Relaxed structures from a DFT study of HCO adsorbed on Ru(0001) precovered with 1.3 PhEt per nm²

They can include metastable forms and reference structures, such as a clean host or a free molecule. Learned potentials proposed many of the starting structures, and made any amorphous part.

A slab (C17H21ORu100), relaxed in rev-vdW-DF2 with the first 50 atoms held:
139
Lattice="13.5531 0 0 -6.7765 11.7373 0 0 0 25" pbc="T T F"
Ru 0 1.565 6
Ru 2.711 1.565 6
Ru 5.421 1.565 6
Ru 8.132 1.565 6
Ru 10.842 1.565 6
Ru -1.355 3.912 6
Ru 1.355 3.912 6
Ru 4.066 3.912 6
Ru 6.777 3.912 6
Ru 9.487 3.912 6
Ru -2.711 6.26 6
Ru 0 6.26 6
Ru 2.711 6.26 6
Ru 5.421 6.26 6
Ru 8.132 6.26 6
Ru -4.066 8.607 6
Ru -1.355 8.607 6
Ru 1.355 8.607 6
Ru 4.066 8.607 6
Ru 6.776 8.607 6
Ru -5.421 10.955 6
Ru -2.711 10.955 6
Ru 0 10.955 6
Ru 2.711 10.955 6
Ru 5.421 10.955 6
Ru 1.355 0.782 8.138
Ru 4.066 0.782 8.138
Ru 6.777 0.782 8.138
Ru 9.487 0.782 8.138
Ru 12.198 0.782 8.138
Ru 0 3.13 8.138
Ru 2.711 3.13 8.138
Ru 5.421 3.13 8.138
Ru 8.132 3.13 8.138
Ru 10.843 3.13 8.138
Ru -1.355 5.477 8.138
Ru 1.355 5.477 8.138
Ru 4.066 5.477 8.138
Ru 6.777 5.477 8.138
Ru 9.487 5.477 8.138
Ru -2.711 7.825 8.138
Ru 0 7.825 8.138
Ru 2.711 7.825 8.138
Ru 5.421 7.825 8.138
Ru 8.132 7.825 8.138
Ru -4.066 10.172 8.138
Ru -1.355 10.172 8.138
Ru 1.355 10.172 8.138
Ru 4.066 10.172 8.138
Ru 6.777 10.172 8.138
Ru 8.128 1.564 10.245
Ru 6.778 8.606 10.247
Ru 0 1.554 10.271
Ru 2.712 1.561 10.275
Ru 5.424 1.564 10.284
Ru 10.845 1.567 10.272
Ru -1.342 3.919 10.287
Ru 1.353 3.92 10.274
Ru 4.064 3.914 10.282
Ru 6.776 3.909 10.293
Ru 9.496 3.909 10.268
Ru -2.707 6.265 10.257
Ru 0.005 6.259 10.27
Ru 2.704 6.258 10.253
Ru 5.431 6.262 10.277
Ru 8.127 6.259 10.264
Ru -4.079 8.604 10.28
Ru -1.355 8.598 10.29
Ru 1.353 8.602 10.286
Ru 4.069 8.61 10.274
Ru -5.418 10.947 10.271
Ru -2.711 10.957 10.275
Ru 0.003 10.961 10.274
Ru 2.702 10.958 10.288
Ru 5.419 10.954 10.26
Ru 1.361 0.82 12.329
Ru 4.016 0.774 12.333
Ru 12.22 0.799 12.322
Ru 0.001 3.078 12.332
Ru 2.716 3.133 12.34
Ru 10.889 3.153 12.339
Ru 4.035 5.453 12.327
Ru 6.77 5.473 12.333
Ru 9.545 5.477 12.316
Ru -2.712 7.832 12.323
Ru 2.709 7.835 12.322
Ru 1.37 10.132 12.342
Ru -4.037 10.193 12.345
Ru -1.39 10.16 12.327
Ru 4.042 10.165 12.328
Ru 6.728 0.75 12.448
Ru 9.51 0.774 12.361
Ru 5.378 3.152 12.356
Ru 8.144 3.156 12.36
Ru -1.362 5.423 12.409
Ru 1.382 5.441 12.425
Ru 5.398 7.81 12.374
Ru 8.165 7.773 12.442
Ru -0.002 7.854 12.386
Ru 6.78 10.208 12.366
C 0.031 5.836 13.975
O -0.094 7.112 14.309
C 6.753 2.212 14.399
C 8.066 9.43 14.397
C 7.99 0.095 14.462
C 9.256 0.807 14.504
C 9.236 2.245 14.484
C 7.992 2.965 14.492
C 7.046 7.196 14.489
C 5.715 7.786 14.521
C 5.597 9.215 14.49
C 6.766 10.058 14.506
C 6.722 0.774 14.597
C 8.244 7.996 14.582
H -1.297 9.901 14.573
H 5.831 2.755 14.678
H 9.627 5.488 14.659
H -4.619 10.06 14.662
H 1.246 10.767 14.736
H 10.147 2.779 14.785
H 0.037 5.14 14.84
H 7.112 6.144 14.798
H -3.169 7.928 14.801
H 4.637 9.657 14.787
H 10.121 0.302 14.943
H 7.96 3.959 14.94
H 4.9 7.196 14.949
H 6.697 11.065 14.924
H 4.621 0.566 14.968
C -4.068 7.559 15.344
C 5.573 0.202 15.408
C 9.634 6.071 15.608
C -1.246 10.427 15.555
H -2.952 5.861 16.087
H -0.364 10.025 16.075
H -2.14 10.119 16.116
H 8.834 5.683 16.258
H -4.064 8.094 16.314
H 5.631 0.653 16.418

A slab (C17H21ORu100), relaxed in rev-vdW-DF2 with the first 50 atoms held:
139
Lattice="13.5531 0 0 -6.7765 11.7373 0 0 0 25" pbc="T T F"
Ru 0 1.565 6
Ru 2.711 1.565 6
Ru 5.421 1.565 6
Ru 8.132 1.565 6
Ru 10.842 1.565 6
Ru -1.355 3.912 6
Ru 1.355 3.912 6
Ru 4.066 3.912 6
Ru 6.777 3.912 6
Ru 9.487 3.912 6
Ru -2.711 6.26 6
Ru 0 6.26 6
Ru 2.711 6.26 6
Ru 5.421 6.26 6
Ru 8.132 6.26 6
Ru -4.066 8.607 6
Ru -1.355 8.607 6
Ru 1.355 8.607 6
Ru 4.066 8.607 6
Ru 6.776 8.607 6
Ru -5.421 10.955 6
Ru -2.711 10.955 6
Ru 0 10.955 6
Ru 2.711 10.955 6
Ru 5.421 10.955 6
Ru 1.355 0.782 8.138
Ru 4.066 0.782 8.138
Ru 6.777 0.782 8.138
Ru 9.487 0.782 8.138
Ru 12.198 0.782 8.138
Ru 0 3.13 8.138
Ru 2.711 3.13 8.138
Ru 5.421 3.13 8.138
Ru 8.132 3.13 8.138
Ru 10.843 3.13 8.138
Ru -1.355 5.477 8.138
Ru 1.355 5.477 8.138
Ru 4.066 5.477 8.138
Ru 6.777 5.477 8.138
Ru 9.487 5.477 8.138
Ru -2.711 7.825 8.138
Ru 0 7.825 8.138
Ru 2.711 7.825 8.138
Ru 5.421 7.825 8.138
Ru 8.132 7.825 8.138
Ru -4.066 10.172 8.138
Ru -1.355 10.172 8.138
Ru 1.355 10.172 8.138
Ru 4.066 10.172 8.138
Ru 6.777 10.172 8.138
Ru -1.347 3.903 10.245
Ru 6.77 8.606 10.24
Ru -0.001 10.959 10.245
Ru 0.001 1.565 10.267
Ru 2.709 1.567 10.285
Ru 5.42 1.564 10.28
Ru 8.132 1.558 10.278
Ru 10.842 1.564 10.288
Ru 1.346 3.913 10.27
Ru 4.067 3.915 10.281
Ru 6.773 3.912 10.274
Ru 9.493 3.92 10.282
Ru -2.701 6.25 10.263
Ru -0.001 6.248 10.266
Ru 2.713 6.258 10.269
Ru 5.426 6.263 10.275
Ru 8.128 6.261 10.278
Ru -4.065 8.616 10.275
Ru -1.353 8.6 10.272
Ru 1.353 8.604 10.286
Ru 4.069 8.607 10.266
Ru -5.418 10.954 10.277
Ru -2.71 10.96 10.289
Ru 2.708 10.96 10.288
Ru 5.418 10.951 10.277
Ru 1.36 0.823 12.331
Ru 12.192 0.815 12.328
Ru 0 3.136 12.338
Ru 2.71 3.133 12.339
Ru 10.835 3.122 12.335
Ru 5.403 3.169 12.333
Ru 8.144 3.171 12.328
Ru 6.776 5.431 12.349
Ru 9.487 5.435 12.324
Ru 1.366 5.476 12.339
Ru 4.028 5.454 12.331
Ru -2.707 7.809 12.349
Ru 0.038 7.789 12.328
Ru 2.705 7.79 12.32
Ru 8.142 7.814 12.349
Ru -4.068 10.2 12.338
Ru 4.065 10.187 12.342
Ru 4.017 0.811 12.357
Ru 6.781 0.83 12.408
Ru 9.539 0.809 12.353
Ru 5.386 7.796 12.408
Ru -1.377 10.163 12.361
Ru 1.379 10.155 12.366
Ru 6.776 10.208 12.369
Ru -1.363 5.483 12.46
C -1.865 6.158 14.245
C 5.503 0.009 14.425
C 7.966 0.024 14.447
C 6.685 7.166 14.432
O -2.467 7.275 14.422
C 5.486 9.32 14.43
C 7.961 7.849 14.491
C 5.426 7.873 14.546
C 7.965 9.291 14.462
C -0.032 9.599 14.467
C 6.738 10.041 14.515
C -1.288 10.3 14.503
C 1.219 10.314 14.509
C 6.731 0.771 14.55
H 4.572 0.532 14.703
H 8.888 0.555 14.735
H 6.679 6.101 14.718
H 4.58 9.876 14.722
H -0.03 8.542 14.764
H -4.663 9.806 14.76
H 8.826 7.329 14.91
H -2.158 9.789 14.921
H 6.743 11.049 14.938
H 5.836 2.678 14.963
H 7.605 2.678 15.005
H 4.218 6.165 15.025
H 3.325 7.683 14.956
H 2.087 9.827 14.959
H -1.629 5.597 15.178
C 6.714 2.087 15.293
C 4.281 7.236 15.299
C 6.676 1.894 16.815
C 4.422 7.388 16.819
H 5.778 1.335 17.119
H 4.452 8.449 17.11
H 7.558 1.336 17.165
H 5.35 6.915 17.175
H 6.661 2.866 17.33
H 3.576 6.915 17.338

A slab (C17H21ORu100), relaxed in rev-vdW-DF2 with the first 50 atoms held:
139
Lattice="13.5531 0 0 -6.7765 11.7373 0 0 0 25" pbc="T T F"
Ru 0 1.565 6
Ru 2.711 1.565 6
Ru 5.421 1.565 6
Ru 8.132 1.565 6
Ru 10.842 1.565 6
Ru -1.355 3.912 6
Ru 1.355 3.912 6
Ru 4.066 3.912 6
Ru 6.777 3.912 6
Ru 9.487 3.912 6
Ru -2.711 6.26 6
Ru 0 6.26 6
Ru 2.711 6.26 6
Ru 5.421 6.26 6
Ru 8.132 6.26 6
Ru -4.066 8.607 6
Ru -1.355 8.607 6
Ru 1.355 8.607 6
Ru 4.066 8.607 6
Ru 6.776 8.607 6
Ru -5.421 10.955 6
Ru -2.711 10.955 6
Ru 0 10.955 6
Ru 2.711 10.955 6
Ru 5.421 10.955 6
Ru 1.355 0.782 8.138
Ru 4.066 0.782 8.138
Ru 6.777 0.782 8.138
Ru 9.487 0.782 8.138
Ru 12.198 0.782 8.138
Ru 0 3.13 8.138
Ru 2.711 3.13 8.138
Ru 5.421 3.13 8.138
Ru 8.132 3.13 8.138
Ru 10.843 3.13 8.138
Ru -1.355 5.477 8.138
Ru 1.355 5.477 8.138
Ru 4.066 5.477 8.138
Ru 6.777 5.477 8.138
Ru 9.487 5.477 8.138
Ru -2.711 7.825 8.138
Ru 0 7.825 8.138
Ru 2.711 7.825 8.138
Ru 5.421 7.825 8.138
Ru 8.132 7.825 8.138
Ru -4.066 10.172 8.138
Ru -1.355 10.172 8.138
Ru 1.355 10.172 8.138
Ru 4.066 10.172 8.138
Ru 6.777 10.172 8.138
Ru 8.126 6.263 10.242
Ru 0.001 10.955 10.247
Ru -0.004 1.571 10.271
Ru 2.705 1.568 10.276
Ru 5.415 1.565 10.276
Ru 8.137 1.557 10.284
Ru 10.853 1.566 10.283
Ru -1.35 3.902 10.261
Ru 1.347 3.913 10.268
Ru 4.071 3.911 10.263
Ru 6.773 3.908 10.259
Ru 9.488 3.916 10.277
Ru -2.718 6.257 10.281
Ru 0.004 6.255 10.283
Ru 2.717 6.257 10.279
Ru 5.425 6.265 10.274
Ru -4.069 8.609 10.267
Ru -1.352 8.61 10.286
Ru 1.358 8.61 10.274
Ru 4.064 8.608 10.272
Ru 6.777 8.602 10.277
Ru -5.421 10.951 10.265
Ru -2.714 10.96 10.275
Ru 2.708 10.955 10.276
Ru 5.425 10.951 10.285
Ru 12.198 0.75 12.338
Ru 1.359 0.786 12.333
Ru 4.016 0.812 12.341
Ru 2.716 3.128 12.335
Ru 5.381 3.141 12.321
Ru 8.141 3.121 12.325
Ru 1.399 5.485 12.337
Ru 4.033 5.455 12.326
Ru -2.71 7.838 12.347
Ru 2.744 7.783 12.328
Ru -4.086 10.203 12.322
Ru 4.108 10.163 12.33
Ru 6.78 10.212 12.331
Ru 6.775 0.818 12.365
Ru 9.535 0.811 12.352
Ru 0.047 3.102 12.415
Ru 10.824 3.098 12.389
Ru -1.335 5.483 12.401
Ru 6.743 5.451 12.377
Ru 9.473 5.477 12.36
Ru 0.024 7.779 12.354
Ru 5.385 7.843 12.355
Ru 8.139 7.873 12.422
Ru 1.397 10.143 12.418
Ru -1.374 10.174 12.367
H -1.338 7.015 13.452
C -1.323 3.898 13.777
C 6.762 7.073 14.408
C 1.36 11.696 14.418
C 6.873 0.663 14.508
C 8.034 4.947 14.493
C 6.77 5.628 14.521
C 9.277 5.673 14.512
C 9.219 7.121 14.487
C 0.197 9.53 14.474
C -1.092 10.196 14.511
C -1.121 11.634 14.482
C 7.979 7.85 14.567
C 1.439 10.257 14.567
H 9.043 0.53 14.687
H 5.817 7.583 14.675
H 4.725 0.401 14.775
H 8.062 3.889 14.786
H -3.426 7.655 14.798
H 0.224 8.474 14.777
H 6.855 1.666 14.94
H 5.891 5.125 14.931
H 10.159 5.193 14.945
H 7.064 9.764 14.917
H 3.554 10.115 14.918
O -1.413 3.874 14.98
H 2.687 8.574 15.027
H -1.936 9.665 14.957
H -4.728 9.764 15.043
C 7.924 9.172 15.295
C 2.618 9.647 15.289
C 7.808 8.995 16.814
C 2.518 9.818 16.81
H 6.893 8.442 17.078
H 2.483 10.882 17.087
H 8.667 8.434 17.213
H 1.611 9.334 17.202
H 3.388 9.366 17.31
H 7.771 9.972 17.317
